Relaxed point defects in HgAu2Se2 (C2/m)

Each is one defect in a periodic cell, named by the atoms that it adds and removes. Nearby atoms may have rearranged, and its site needn't be the most stable one. Unless it was free, the lattice is the bulk crystal's, which may come from another functional.

One Se vacancy (Au20Hg10Se19, charge -2), relaxed in r2SCAN+rVV10:
49
Lattice="3.9017 -10.852 -0.3371 -5.2981 3.6173 9.6209 -11.7052 -3.6173 1.0112" pbc="T T T"
Hg 0.163 -7.205 0.169
Hg -4.007 -3.599 0.443
Se 1.55 -10.896 0.568
Se -2.232 -7.297 1.003
Se -6.453 -3.558 1.091
Hg -11.606 -3.714 1.227
Se -10.026 -7.219 1.608
Se -6.204 -11.139 1.711
Au 1.663 -9.11 2.22
Au -2.129 -9.138 2.594
Au -2.413 -5.477 2.615
Au -2.492 -1.83 2.553
Au -6.557 -5.347 2.757
Au -6.526 -1.835 2.846
Au -9.519 -5.082 2.863
Au -6.131 -9.085 2.99
Au -9.484 -2.506 3.131
Au -9.967 -9.064 3.187
Se -2.582 -3.637 4.198
Se -6.195 -7.106 4.406
Se -6.043 -0.116 4.528
Hg -0.722 -7.321 4.656
Se -10.031 -10.875 4.817
Hg -5.023 -3.602 4.932
Hg -4.502 -10.74 5.096
Hg -8.581 -7.242 5.232
Hg -11.455 -3.402 5.174
Se -2.722 -0.049 5.41
Se -3.068 -7.31 5.636
Se -7.431 -3.516 5.83
Se -6.91 -10.862 5.88
Se -10.978 -6.966 5.981
Au -2.928 -1.806 7.049
Au -2.945 -5.44 7.184
Au -7.03 -8.998 7.437
Au -7.344 -5.334 7.435
Au -11.083 -8.82 7.578
Au -7.174 -1.827 7.568
Au -6.898 1.748 7.624
Au -10.63 -5.294 7.723
Au -10.612 -1.858 7.806
Au -14.69 -1.825 7.957
Se -2.842 -3.574 8.723
Se -7.076 -7.155 9.027
Se -10.891 -10.725 9.081
Se -6.894 -0.08 9.244
Se -10.619 -3.629 9.501
Hg -9.435 -7.263 9.933
Hg -13.099 -3.709 10.023

One Se vacancy (Au20Hg10Se19, charge -1, atomic moments summing to 0.6 μB), relaxed in r2SCAN+rVV10:
49
Lattice="3.9017 -10.852 -0.3371 -5.2981 3.6173 9.6209 -11.7052 -3.6173 1.0112" pbc="T T T"
Hg -0.104 -0.101 0.008
Hg 0.233 -7.115 0.076
Hg -4.092 -10.946 0.394
Hg -3.993 -3.598 0.398
Se 1.424 -10.867 0.554
Se -2.16 -7.27 0.915
Se -6.425 -3.547 1.114
Se -6.204 -11.176 1.745
Se -10.067 -7.116 1.663
Au 1.589 -9.05 2.16
Au -2.019 -9.105 2.509
Au -2.398 -5.464 2.543
Au -2.582 -1.811 2.536
Au -6.541 -5.344 2.772
Au -6.275 -1.769 2.786
Au -6.195 -9.112 3.024
Au -9.853 -5.072 3.123
Au -10.015 -9.002 3.193
Au -9.794 -2.468 3.335
Se -2.615 -3.646 4.154
Se -6.27 -7.121 4.428
Se -5.93 -0.045 4.491
Hg -0.69 -7.274 4.624
Se -10.001 -10.844 4.785
Hg -5.055 -3.643 4.899
Hg -11.512 -3.717 5.212
Hg -8.652 -7.235 5.292
Se -2.468 0.039 5.369
Hg -8.323 0.059 5.381
Se -3.049 -7.269 5.578
Se -7.468 -3.511 5.783
Se -6.832 -10.947 5.853
Se -11.047 -7.085 6.108
Au -2.666 -1.732 7.013
Au -2.87 -5.385 7.123
Au -7.015 -9.06 7.396
Au -7.408 -5.326 7.398
Au -7.189 -1.83 7.522
Au -6.908 1.762 7.546
Au -11.081 -8.909 7.733
Au -10.741 -5.357 7.807
Au -10.581 -1.918 7.814
Au -14.511 -1.807 8.006
Se -2.751 -3.512 8.666
Se -7.101 -7.178 8.948
Se -6.889 -0.063 9.175
Se -10.622 -3.657 9.55
Se -14.804 0.041 9.587
Hg -13.076 -3.628 10.196

One Hg vacancy (Au20Hg9Se20, charge -2), relaxed in r2SCAN+rVV10:
49
Lattice="3.9017 -10.852 -0.3371 -5.2981 3.6173 9.6209 -11.7052 -3.6173 1.0112" pbc="T T T"
Hg 0.059 -7.25 0.081
Se 2.033 -10.737 0.414
Hg -3.98 -3.57 0.475
Se -2.328 -7.272 0.927
Se -6.469 -3.585 1.063
Se -6.143 -10.909 1.243
Se -10.179 -7.261 1.58
Au 1.665 -9.035 2.092
Au -2.206 -1.685 2.32
Au -2.261 -9.092 2.544
Au -2.294 -5.386 2.463
Au -6.475 -5.357 2.723
Au -6.166 -9.027 2.781
Au -6.378 -1.869 2.797
Au -10.155 -9.074 3.202
Au -9.952 -5.431 3.173
Au -9.827 -1.875 3.187
Se -2.231 -3.487 3.973
Se -6.238 -7.152 4.345
Se -6.131 -0.096 4.456
Se -10.121 -10.895 4.815
Hg -0.738 -7.262 4.804
Se -9.915 -3.66 4.842
Hg -4.52 -3.565 5.002
Hg -8.572 -7.286 5.281
Hg -8.498 -0.001 5.313
Se -3.178 -7.195 5.443
Hg -12.353 -3.591 5.486
Se -2.974 0.043 5.469
Se -6.965 -10.754 5.827
Se -6.853 -3.701 5.938
Se -10.86 -7.367 6.312
Au -3.26 -8.981 7.097
Au -3.139 -5.423 7.11
Au -2.935 -1.78 7.081
Au -6.712 -8.983 7.487
Au -6.923 -1.828 7.504
Au -6.61 -5.495 7.561
Au -10.83 -1.757 7.742
Au -10.793 -5.468 7.823
Au -10.884 -9.169 7.966
Au -14.757 -1.82 8.194
Se -2.916 -3.592 8.703
Se -6.948 0.053 9.042
Se -6.622 -7.268 9.221
Se -10.767 -3.58 9.356
Hg -9.111 -7.282 9.81
Se -15.126 -0.117 9.87
Hg -13.152 -3.604 10.208

One Hg vacancy (Au20Hg9Se20, charge -1, atomic moments summing to 0.7 μB), relaxed in r2SCAN+rVV10:
49
Lattice="3.9017 -10.852 -0.3371 -5.2981 3.6173 9.6209 -11.7052 -3.6173 1.0112" pbc="T T T"
Hg 0.117 -7.233 0.031
Se 2.256 -10.729 0.38
Se -2.29 -7.266 0.844
Se -6.571 -3.59 1.146
Se -6.029 -10.93 1.227
Se -10.259 -7.264 1.585
Au 1.793 -9.043 2.056
Au -2.003 -1.657 2.3
Au -2.284 -5.383 2.389
Au -2.247 -9.063 2.496
Au -6.153 -9.064 2.786
Au -6.527 -5.38 2.787
Au -6.379 -1.841 2.835
Au -10.213 -9.075 3.204
Au -10.044 -5.46 3.213
Au -9.789 -1.901 3.184
Se -2.185 -3.486 3.896
Se -6.298 -7.211 4.369
Se -6.115 -0.033 4.458
Hg -0.8 -7.277 4.682
Se -10.142 -10.922 4.787
Se -9.88 -3.675 4.857
Hg -4.594 -10.851 4.974
Hg -4.454 -3.515 4.985
Hg -8.64 -7.337 5.296
Se -3.208 -7.178 5.429
Se -2.947 0.068 5.498
Hg -12.29 -3.578 5.6
Se -6.975 -10.82 5.828
Se -6.793 -3.644 5.918
Se -10.907 -7.367 6.389
Au -3.307 -8.949 7.104
Au -3.044 -5.391 7.069
Au -2.887 -1.778 7.081
Au -6.716 -9.011 7.45
Au -6.566 -5.476 7.497
Au -6.939 -1.79 7.499
Au -10.849 -1.791 7.79
Au -10.809 -5.47 7.896
Au -11.09 -9.195 7.986
Au -14.883 -1.811 8.23
Se -2.828 -3.59 8.7
Se -6.518 -7.264 9.14
Se -7.059 0.077 9.057
Se -10.798 -3.588 9.441
Hg -8.952 -7.205 9.929
Se -15.346 -0.124 9.905
Hg -9.436 -0.029 9.974
Hg -13.206 -3.622 10.251

One Au vacancy (Au19Hg10Se20, charge -1), relaxed in r2SCAN+rVV10:
49
Lattice="3.9017 -10.852 -0.3371 -5.2981 3.6173 9.6209 -11.7052 -3.6173 1.0112" pbc="T T T"
Hg -0.103 -0.005 0.116
Se 1.37 -10.855 0.498
Hg -7.705 -7.312 0.749
Se -2.216 -7.244 0.871
Se -6.266 -3.54 1.145
Se -10.077 -7.292 1.608
Se -6.047 -11.232 1.739
Au 1.43 -9.096 2.184
Au -2.062 -9.052 2.495
Au -2.304 -5.423 2.49
Au -2.547 -1.795 2.48
Au -6.265 -5.365 2.759
Au -6.034 -1.757 2.793
Au -6.176 -9.127 2.909
Au -10.125 -5.338 3.076
Au -10.032 -9.105 3.232
Se -2.395 -3.601 4.108
Se -10.264 -3.219 4.224
Se -6.224 -7.177 4.384
Se -5.964 0.006 4.473
Hg -0.702 -7.241 4.684
Se -10.037 -10.933 4.843
Hg -4.485 -10.841 4.871
Hg -4.758 -3.645 4.997
Hg -8.598 -7.16 5.237
Se -3.088 -7.222 5.506
Hg -12.203 -3.614 5.719
Se -2.849 -0.038 5.655
Se -6.83 -10.936 5.828
Se -7.164 -3.542 5.763
Se -10.964 -7.183 6.117
Au -3 -9.04 7.125
Au -2.943 -5.431 7.149
Au -2.76 -1.874 7.237
Au -6.939 -9.056 7.375
Au -7.131 -5.359 7.365
Au -6.966 -1.799 7.447
Au -10.975 -8.978 7.775
Au -10.801 -5.426 7.799
Au -10.626 -1.87 7.826
Au -14.66 -1.793 8.232
Se -2.745 -3.692 8.837
Se -7.04 -7.197 8.944
Se -6.811 -0.003 9.084
Se -10.641 -3.668 9.48
Hg -5.151 -3.584 9.603
Se -14.768 0.09 9.775
Hg -9.393 -7.236 9.886
Hg -9.191 0.004 9.92

One interstitial Se atom (Au20Hg10Se21, charge -2), loosely relaxed in r2SCAN+rVV10:
51
Lattice="3.9017 -10.852 -0.3371 -5.2981 3.6173 9.6209 -11.7052 -3.6173 1.0112" pbc="T T T"
Se 1.704 -10.784 0.326
Hg -3.909 -10.795 0.376
Se -2.666 -7.102 0.423
Hg -11.51 -3.762 1.005
Se -6.092 -3.644 1.272
Se -6.285 -10.901 1.358
Se -10.355 -7.361 1.809
Au -2.553 -8.844 2.163
Au -2.447 -5.422 2.209
Au -2.282 -1.744 2.283
Se -0.18 -7.334 2.778
Au -6.14 -1.725 2.766
Au -6.215 -5.45 2.905
Au -9.321 -12.756 3.007
Au -6.376 -9.059 2.981
Au -9.357 -9.083 3.183
Au -10.107 -5.482 3.313
Au -10.131 -1.881 3.296
Se -2.238 -3.595 3.835
Se -2.332 -10.614 3.859
Se -6.353 -7.2 4.593
Se -9.548 -10.994 4.666
Hg -4.662 -10.802 4.823
Hg -4.55 -3.519 4.846
Se -9.986 -3.684 4.947
Se -3.403 -6.965 5.139
Hg -8.78 -7.215 5.39
Se -3.058 0.064 5.471
Hg -0.74 -7.412 5.559
Hg -12.377 -3.716 5.719
Se -6.903 -3.579 5.756
Se -6.888 -10.932 6.049
Se -11.063 -7.411 6.539
Au -3.471 -8.776 6.764
Au -3.303 -5.325 6.923
Au -3.001 -1.811 7.013
Au -6.896 -1.653 7.231
Au -6.796 -5.368 7.427
Au -6.781 -9.02 7.547
Au -10.985 -5.508 8.038
Au -10.793 -1.908 7.982
Au -10.601 -9.187 8.126
Au -14.55 -1.787 8.191
Se -2.998 -3.619 8.632
Se -6.869 0.296 8.672
Se -6.796 -7.151 9.093
Hg -5.396 -3.516 9.529
Se -10.945 -3.686 9.649
Hg -9.045 0.011 9.943
Hg -13.468 -3.557 10.055
Se -14.37 -0.174 10.077

One interstitial Se atom (Au20Hg10Se21, charge -1, atomic moments summing to 0.6 μB), loosely relaxed in r2SCAN+rVV10:
51
Lattice="3.9017 -10.852 -0.3371 -5.2981 3.6173 9.6209 -11.7052 -3.6173 1.0112" pbc="T T T"
Hg -3.901 -10.79 0.356
Se 1.71 -10.807 0.398
Hg -3.742 -3.608 0.37
Se -2.661 -7.064 0.493
Hg -11.518 -3.775 1.014
Se -6.113 -3.606 1.218
Se -6.293 -10.942 1.264
Se -10.307 -7.328 1.764
Au -2.572 -8.841 2.187
Au -2.426 -5.404 2.292
Au -2.253 -1.766 2.361
Au -6.161 -1.716 2.746
Au -6.211 -5.432 2.821
Au -6.369 -9.093 2.874
Se -0.179 -7.316 2.9
Au -9.33 -12.737 3.042
Au -9.367 -9.071 3.162
Au -10.118 -5.471 3.309
Au -10.149 -1.882 3.254
Se -2.332 -10.62 3.858
Se -2.238 -3.601 3.942
Se -6.285 -7.221 4.459
Se -9.523 -10.953 4.687
Hg -4.643 -10.819 4.833
Hg -4.582 -3.524 4.849
Se -10.027 -3.665 4.934
Se -3.376 -6.999 5.324
Hg -8.635 -7.204 5.383
Se -3.101 0.045 5.494
Hg -0.759 -7.337 5.575
Hg -12.427 -3.694 5.696
Se -6.943 -3.601 5.713
Se -6.876 -10.891 6.022
Se -10.952 -7.419 6.373
Au -3.446 -8.844 6.889
Au -3.371 -5.308 7.055
Au -3.053 -1.792 7.083
Au -6.939 -1.704 7.231
Au -6.804 -5.377 7.394
Au -6.767 -8.992 7.534
Au -10.958 -5.547 7.921
Au -10.819 -1.895 7.916
Au -10.602 -9.187 8.003
Au -14.548 -1.81 8.191
Se -3.063 -3.576 8.736
Se -6.85 0.191 8.743
Se -6.79 -7.131 9.091
Se -10.946 -3.717 9.524
Hg -5.476 -3.478 9.492
Se -14.39 -0.134 9.994
Hg -13.386 -3.605 10.15

One interstitial Hg atom (Au20Hg11Se20, charge +2), loosely relaxed in r2SCAN+rVV10:
51
Lattice="3.9017 -10.852 -0.3371 -5.2981 3.6173 9.6209 -11.7052 -3.6173 1.0112" pbc="T T T"
Hg -4.037 -10.849 0.389
Se 1.559 -10.904 0.455
Hg -7.687 -7.222 0.698
Se -2.588 -7.152 0.929
Se -6.431 -10.838 1.201
Se -6.151 -3.633 1.179
Se -10.047 -7.211 1.565
Au 1.892 -9.154 2.107
Hg -0.334 -7.19 2.301
Au -2.651 -9.047 2.494
Au -2.613 -5.289 2.545
Au -2.31 -1.797 2.492
Au -6.43 -12.628 2.85
Au -6.203 -9.029 2.821
Au -5.99 -5.443 2.798
Au -6.202 -1.813 2.787
Au -9.699 -9.018 3.139
Au -10.101 -5.406 3.187
Se -2.275 -3.538 4.196
Se -6.239 -0.002 4.404
Se -5.975 -7.227 4.454
Se -9.799 -10.906 4.726
Se -10.168 -3.589 4.8
Hg -4.696 -10.826 4.935
Hg -4.665 -3.532 5.01
Hg -8.375 -7.221 5.266
Hg -0.397 -7.237 5.298
Se -2.92 -7.197 5.467
Se -3.124 0.041 5.642
Hg -12.51 -3.701 5.693
Se -7.1 -3.618 5.698
Se -6.978 -10.756 5.985
Se -10.764 -7.367 6.109
Au -2.984 -9.023 7.065
Au -2.991 -5.426 7.127
Au -3.02 -1.806 7.212
Au -7.04 -1.776 7.314
Au -7.166 -5.396 7.393
Au -6.917 -8.914 7.559
Au -10.772 -5.531 7.705
Au -10.79 -1.801 7.806
Au -10.564 -9.056 7.873
Au -14.544 -1.802 8.299
Se -3.068 -3.653 8.786
Hg -5.593 -3.626 8.913
Se -6.768 -0.013 8.979
Se -6.952 -7.082 9.157
Se -10.697 -3.7 9.289
Se -14.523 0.034 9.917
Hg -9.101 0.108 9.916
Hg -16.962 -0.059 10.594

One interstitial Hg atom (Au20Hg11Se20, charge +1, atomic moments summing to 0.7 μB), relaxed in r2SCAN+rVV10:
51
Lattice="3.9017 -10.852 -0.3371 -5.2981 3.6173 9.6209 -11.7052 -3.6173 1.0112" pbc="T T T"
Se 1.607 -10.928 0.439
Hg -7.678 -7.197 0.69
Se -2.594 -7.139 1.003
Se -6.396 -10.833 1.193
Se -6.147 -3.635 1.184
Se -10.033 -7.212 1.583
Au 2.037 -9.148 2.046
Hg -0.338 -7.213 2.296
Au -2.765 -9.049 2.504
Au -2.308 -1.801 2.495
Au -2.75 -5.299 2.606
Au -6.455 -12.63 2.833
Au -6.201 -9.032 2.825
Au -5.958 -5.438 2.813
Au -6.244 -1.801 2.769
Au -9.63 -9.012 3.144
Au -10.07 -5.414 3.206
Se -2.319 -3.523 4.218
Se -6.258 -0.003 4.391
Se -6.002 -7.232 4.458
Se -9.807 -10.917 4.657
Se -10.171 -3.583 4.795
Hg -4.707 -10.866 4.955
Hg -4.7 -3.517 5.031
Hg -8.408 -7.205 5.313
Hg -0.423 -7.287 5.433
Se -3.015 -7.143 5.427
Se -7.153 -3.601 5.627
Hg -12.515 -3.718 5.663
Se -3.082 0.002 5.703
Se -7.011 -10.774 5.952
Se -10.797 -7.374 6.177
Au -3.107 -8.987 7.008
Au -2.982 -5.419 7.133
Au -7.175 -5.368 7.338
Au -2.873 -1.85 7.26
Au -7.174 -1.784 7.284
Au -6.914 -8.929 7.523
Au -10.77 -5.515 7.746
Au -10.783 -1.798 7.802
Au -10.55 -9.07 7.928
Au -14.453 -1.812 8.325
Se -2.954 -3.695 8.838
Hg -5.556 -3.541 8.782
Se -6.82 0.011 8.903
Se -6.903 -7.065 9.083
Se -10.668 -3.672 9.318
Hg -9.098 0.12 9.945
Hg -9.286 -7.244 9.962
Se -14.475 0.012 9.97
Hg -16.928 -0.076 10.567

Se in place of one Au atom (Au19Hg10Se21, charge +1), relaxed in r2SCAN+rVV10:
50
Lattice="3.9017 -10.852 -0.3371 -5.2981 3.6173 9.6209 -11.7052 -3.6173 1.0112" pbc="T T T"
Hg 0.012 -7.247 0.076
Hg -3.849 -10.878 0.421
Se 1.596 -10.835 0.543
Hg -3.977 -3.658 0.471
Se -2.362 -7.277 0.915
Se -6.327 -11.021 0.973
Se -10.285 -7.218 1.435
Se -6.336 -3.682 1.353
Au 1.623 -8.985 2.118
Au -2.328 -9.08 2.546
Au -2.321 -5.448 2.519
Au -2.23 -1.794 2.498
Au -6.47 -9.15 2.621
Au -6.225 -5.542 2.906
Au -10.28 -5.271 2.878
Au -6.211 -1.842 2.935
Au -10.145 -8.968 3.121
Se -6.571 -11.889 3.216
Se -2.275 -3.613 4.114
Se -9.943 -3.384 4.335
Se -6.169 -7.481 4.375
Se -6.041 -0.012 4.52
Hg -0.694 -7.199 4.623
Se -10.036 -10.777 4.741
Hg -4.639 -3.633 4.991
Hg -8.466 -7.221 5.351
Se -2.842 0.039 5.424
Se -3.055 -7.281 5.522
Hg -12.149 -3.603 5.631
Hg -8.301 -0.058 5.664
Se -6.978 -3.708 5.949
Se -10.872 -7.066 6.029
Se -6.84 -10.953 6.078
Au -3.056 -5.425 7.095
Au -2.966 -1.767 7.051
Au -6.812 -5.521 7.545
Au -6.927 1.8 7.543
Au -6.886 -9.083 7.623
Au -10.854 -8.924 7.616
Au -6.939 -1.896 7.586
Au -10.855 -5.444 7.84
Au -10.759 -1.973 7.941
Au -14.553 -1.76 8.05
Se -2.985 -3.575 8.674
Hg -1.432 -7.224 9.053
Se -6.771 -7.275 9.222
Se -6.933 -0.03 9.169
Se -10.773 -3.756 9.582
Se -14.651 0.129 9.587
Hg -13.207 -3.603 10.247

Hg in place of one Se atom (Au20Hg11Se19, charge +2), relaxed in r2SCAN+rVV10:
50
Lattice="3.9017 -10.852 -0.3371 -5.2981 3.6173 9.6209 -11.7052 -3.6173 1.0112" pbc="T T T"
Se 1.374 -10.769 0.404
Hg -4.119 -11.115 0.493
Se -2.206 -7.264 0.922
Se -6.34 -3.783 1.237
Se -6.385 -11.104 1.626
Se -10.172 -6.9 1.629
Au 1.604 -8.936 1.994
Au -2.495 -1.746 2.366
Au -2.054 -9.122 2.487
Au -2.279 -5.389 2.473
Au -6.198 -1.914 2.823
Au -6.254 -5.555 2.914
Au -6.205 -9.165 3.064
Au -10.067 -8.847 3.078
Au -10.368 -5.015 3.231
Au -10.409 -2.283 3.329
Se -2.407 -3.524 4.042
Se -5.968 -0.096 4.437
Hg -0.575 -7.178 4.543
Se -9.926 -10.728 4.617
Se -6.144 -7.294 4.617
Hg -4.838 -3.716 4.709
Hg -12.372 -3.652 4.92
Hg -8.557 -7.305 5.323
Hg -8.327 -0.007 5.34
Se -2.961 -7.195 5.394
Se -2.759 0.158 5.422
Hg -9.608 -3.684 5.621
Se -6.807 -11.078 5.867
Se -10.975 -7.079 6.04
Se -7.023 -3.697 6.154
Au -3 -8.995 7.044
Au -2.945 -5.318 6.968
Au -2.741 -1.654 7.027
Au -6.984 -9.261 7.494
Au -6.921 -1.756 7.598
Au -10.986 -8.837 7.742
Au -7.09 -5.589 7.659
Au -10.764 -5.387 7.773
Au -10.556 -2.031 7.853
Au -14.468 -1.641 8.041
Se -2.85 -3.497 8.585
Hg -1.585 -7.177 9.014
Se -6.874 0.124 9.11
Se -7.076 -7.475 9.153
Se -10.689 -3.776 9.599
Hg -5.168 -3.451 9.591
Se -14.756 0.166 9.661
Hg -9.262 -0.074 9.951
Hg -13.131 -3.515 10.26

Hg in place of one Se atom (Au20Hg11Se19, charge +1, atomic moments summing to 0.7 μB), relaxed in r2SCAN+rVV10:
50
Lattice="3.9017 -10.852 -0.3371 -5.2981 3.6173 9.6209 -11.7052 -3.6173 1.0112" pbc="T T T"
Se 1.322 -10.725 0.258
Hg -4.125 -11.091 0.492
Hg -7.861 -7.12 0.742
Se -2.217 -7.276 0.869
Se -6.285 -3.729 1.304
Se -6.384 -11.15 1.642
Se -10.209 -6.937 1.695
Au 1.511 -8.949 1.929
Au -2.538 -1.706 2.222
Au -2.22 -5.378 2.395
Au -2.06 -9.091 2.49
Au -6.161 -5.528 2.942
Au -6.1 -1.868 2.877
Au -6.214 -9.211 3.081
Au -10.078 -8.877 3.141
Au -10.551 -5.031 3.248
Au -10.517 -2.332 3.331
Se -2.271 -3.463 3.893
Hg -0.581 -7.168 4.539
Se -5.992 -0.033 4.476
Se -9.941 -10.803 4.612
Se -6.121 -7.316 4.598
Hg -12.434 -3.673 4.865
Hg -4.613 -3.703 4.859
Hg -8.516 -7.326 5.377
Se -2.962 -7.156 5.383
Hg -8.372 -0.014 5.354
Se -2.784 0.145 5.393
Hg -9.684 -3.707 5.765
Se -6.84 -11.078 5.935
Se -6.956 -3.692 5.967
Se -10.916 -7.104 6.141
Au -2.999 -8.979 7.015
Au -2.92 -5.28 6.954
Au -2.743 -1.652 7.011
Au -7.002 -9.216 7.511
Au -6.899 -1.802 7.5
Au -7.097 -5.52 7.57
Au -10.932 -8.919 7.77
Au -10.735 -5.435 7.916
Au -10.613 -2.015 7.946
Au -14.467 -1.682 8.047
Se -2.834 -3.471 8.597
Hg -1.574 -7.188 9.02
Se -6.88 0.085 9.02
Se -7.098 -7.383 9.12
Hg -5.187 -3.455 9.523
Se -10.728 -3.759 9.693
Se -14.727 0.094 9.696
Hg -9.257 -0.07 9.899

Au in place of one Se atom (Au21Hg10Se19, charge +1), relaxed in r2SCAN+rVV10:
50
Lattice="3.9017 -10.852 -0.3371 -5.2981 3.6173 9.6209 -11.7052 -3.6173 1.0112" pbc="T T T"
Hg -3.942 -3.667 0.355
Hg -4.152 -11.1 0.463
Se 1.417 -10.785 0.477
Se -2.197 -7.269 0.947
Se -6.34 -3.755 1.193
Se -6.421 -11.157 1.592
Se -10.086 -6.88 1.574
Au 1.62 -8.935 2.046
Au -2.455 -1.741 2.449
Au -2.084 -9.12 2.519
Au -2.285 -5.396 2.503
Au -6.247 -1.913 2.811
Au -6.303 -5.538 2.857
Au -6.257 -9.191 3.007
Au -10.075 -8.825 3.037
Au -9.888 -5.036 3.197
Au -10.268 -2.287 3.385
Se -2.446 -3.55 4.087
Se -6.037 -0.112 4.448
Se -6.188 -7.298 4.544
Se -9.973 -10.678 4.614
Hg -0.621 -7.166 4.552
Hg -4.897 -3.719 4.713
Hg -12.237 -3.508 5.199
Hg -8.601 -7.263 5.26
Hg -8.39 -0.017 5.343
Se -2.851 0.169 5.338
Se -2.995 -7.234 5.45
Au -9.6 -3.726 5.554
Se -6.845 -11.023 5.901
Se -10.99 -7.098 6.062
Se -7.115 -3.701 6.1
Au -2.971 -5.341 6.996
Au -2.866 -1.631 6.968
Au -2.983 -9.031 7.1
Au -6.974 -9.2 7.518
Au -7.12 -5.57 7.635
Au -6.97 -1.787 7.587
Au -10.984 -8.871 7.739
Au -10.65 -5.391 7.76
Au -10.49 -2.021 7.822
Au -14.604 -1.668 8.001
Se -2.884 -3.465 8.546
Hg -1.559 -7.184 9.091
Se -6.849 0.067 9.141
Se -7.081 -7.42 9.18
Se -10.616 -3.762 9.561
Hg -5.17 -3.473 9.603
Se -14.763 0.126 9.65
Hg -13.083 -3.594 10.145

Au in place of one Se atom (Au21Hg10Se19, charge -1), relaxed in r2SCAN+rVV10:
50
Lattice="3.9017 -10.852 -0.3371 -5.2981 3.6173 9.6209 -11.7052 -3.6173 1.0112" pbc="T T T"
Hg 3.869 -10.81 -0.321
Hg 0.108 -7.195 0.06
Hg -3.962 -3.639 0.35
Se 1.527 -10.864 0.617
Se -2.238 -7.278 0.988
Se -6.372 -3.634 1.1
Se -6.198 -11.043 1.505
Se -10.015 -7.075 1.535
Au 1.588 -9.015 2.184
Au -2.218 -9.137 2.554
Au -2.319 -5.439 2.58
Au -2.373 -1.814 2.582
Au -6.392 -5.404 2.783
Au -6.406 -1.873 2.801
Au -6.153 -9.084 2.928
Au -9.504 -4.999 2.871
Au -9.479 -2.336 2.98
Au -10.074 -8.938 3.099
Se -2.467 -3.633 4.201
Se -6.193 -7.177 4.452
Se -6.198 -0.114 4.491
Hg -0.763 -7.219 4.606
Se -10.092 -10.751 4.733
Hg -4.961 -3.634 4.74
Hg -4.693 -10.908 4.899
Hg -8.603 -7.213 5.16
Au -9.668 -3.729 5.303
Se -3.12 0.01 5.424
Se -3.101 -7.314 5.584
Hg -12.277 -3.591 5.71
Se -6.993 -10.972 5.903
Se -10.964 -7.019 6.004
Se -7.191 -3.594 6.091
Au -3.015 -5.429 7.124
Au -3.047 -1.775 7.061
Au -6.923 -9.096 7.44
Au -11.015 -8.833 7.619
Au -6.939 -5.477 7.575
Au -6.958 -1.755 7.646
Au -6.884 1.763 7.58
Au -10.553 -5.263 7.696
Au -10.558 -1.975 7.802
Au -14.865 -1.766 7.995
Se -2.879 -3.574 8.683
Se -6.92 -7.332 9.113
Se -6.821 0.022 9.285
Se -14.782 0.139 9.496
Se -10.569 -3.679 9.585
Hg -9.405 -7.151 9.701
Hg -13.037 -3.739 10.103

Au in place of one Se atom (Au21Hg10Se19, charge -3), relaxed in r2SCAN+rVV10:
50
Lattice="3.9017 -10.852 -0.3371 -5.2981 3.6173 9.6209 -11.7052 -3.6173 1.0112" pbc="T T T"
Hg -3.887 -3.644 0.421
Se 1.529 -10.869 0.47
Hg -7.747 -14.394 0.737
Se -2.288 -7.409 0.899
Se -6.268 -3.555 1.271
Se -6.203 -11.081 1.532
Se -10.044 -7.003 1.686
Au 1.537 -9.066 2.1
Au -2.14 -5.509 2.411
Au -2.264 -1.824 2.434
Au -2.24 -9.162 2.59
Au -6.206 -9.093 2.904
Au -6.294 -5.389 2.853
Au -9.662 -4.963 3.03
Au -6.168 -1.866 3.019
Au -10.028 -8.946 3.144
Au -9.78 -2.31 3.194
Se -2.148 -3.681 3.967
Se -6.057 -7.21 4.437
Hg -0.736 -7.187 4.568
Se -6.235 -0.04 4.636
Hg -4.81 -11.038 4.74
Se -10.074 -10.836 4.684
Hg -4.631 -3.266 5.349
Hg -8.406 -7.295 5.357
Au -9.861 -3.755 5.493
Hg -12.482 -3.679 5.533
Se -3.237 0.055 5.541
Se -3.021 -7.183 5.654
Se -10.852 -7.076 5.938
Se -7.037 -10.988 5.967
Se -7.414 -3.768 5.968
Au -2.824 -5.313 7.202
Au -3.022 -1.728 7.186
Au -6.835 -9.131 7.515
Au -7.227 -1.923 7.544
Au -6.845 1.781 7.531
Au -10.994 -8.857 7.59
Au -7.025 -5.533 7.577
Au -10.623 -5.326 7.697
Au -10.593 -1.973 7.863
Au -14.786 -1.695 8.068
Se -2.817 -3.51 8.853
Se -6.827 -0.094 9.091
Se -6.877 -7.353 9.173
Hg -9.472 -7.127 9.537
Hg -5.252 -3.667 9.531
Se -10.649 -3.718 9.578
Se -14.651 0.206 9.565
Hg -13.14 -3.704 10.057

Au in place of one Se atom (Au21Hg10Se19, charge -2, atomic moments summing to 0.7 μB), loosely relaxed in r2SCAN+rVV10:
50
Lattice="3.9017 -10.852 -0.3371 -5.2981 3.6173 9.6209 -11.7052 -3.6173 1.0112" pbc="T T T"
Hg 3.861 -10.786 -0.3
Hg 0.06 -7.209 0
Hg -3.969 -3.589 0.384
Se 1.508 -10.877 0.622
Se -2.265 -7.272 0.992
Se -6.411 -3.587 1.019
Se -6.241 -11.093 1.516
Se -10.041 -7.066 1.575
Au 1.565 -9.021 2.178
Au -2.26 -9.132 2.557
Au -2.176 -5.428 2.586
Au -2.229 -1.816 2.602
Au -6.432 -5.369 2.695
Au -6.466 -1.868 2.774
Au -6.17 -9.106 2.888
Au -9.56 -5.004 2.937
Au -9.538 -2.354 3.046
Au -10.067 -8.94 3.121
Se -2.2 -3.633 4.217
Se -6.091 -7.151 4.33
Se -6.239 -0.122 4.478
Hg -0.753 -7.233 4.597
Hg -4.877 -3.618 4.57
Se -10.083 -10.769 4.734
Hg -4.731 -10.928 4.875
Hg -8.434 -7.246 5.246
Au -9.697 -3.73 5.396
Se -3.181 0.015 5.452
Se -3.069 -7.298 5.615
Hg -12.332 -3.64 5.642
Se -7.021 -10.977 5.903
Se -10.832 -7.046 5.989
Se -7.26 -3.579 6.102
Au -2.969 -5.401 7.139
Au -3.069 -1.777 7.072
Au -6.955 -9.093 7.432
Au -10.954 -8.85 7.614
Au -7.009 -5.455 7.585
Au -6.855 1.768 7.595
Au -10.522 -5.285 7.706
Au -7.096 -1.77 7.686
Au -10.571 -1.994 7.786
Au -14.881 -1.765 8.027
Se -2.889 -3.556 8.715
Se -6.929 -7.326 9.105
Se -6.837 0.025 9.294
Se -14.78 0.146 9.522
Se -10.606 -3.685 9.581
Hg -9.44 -7.152 9.69
Hg -13.073 -3.711 10.113
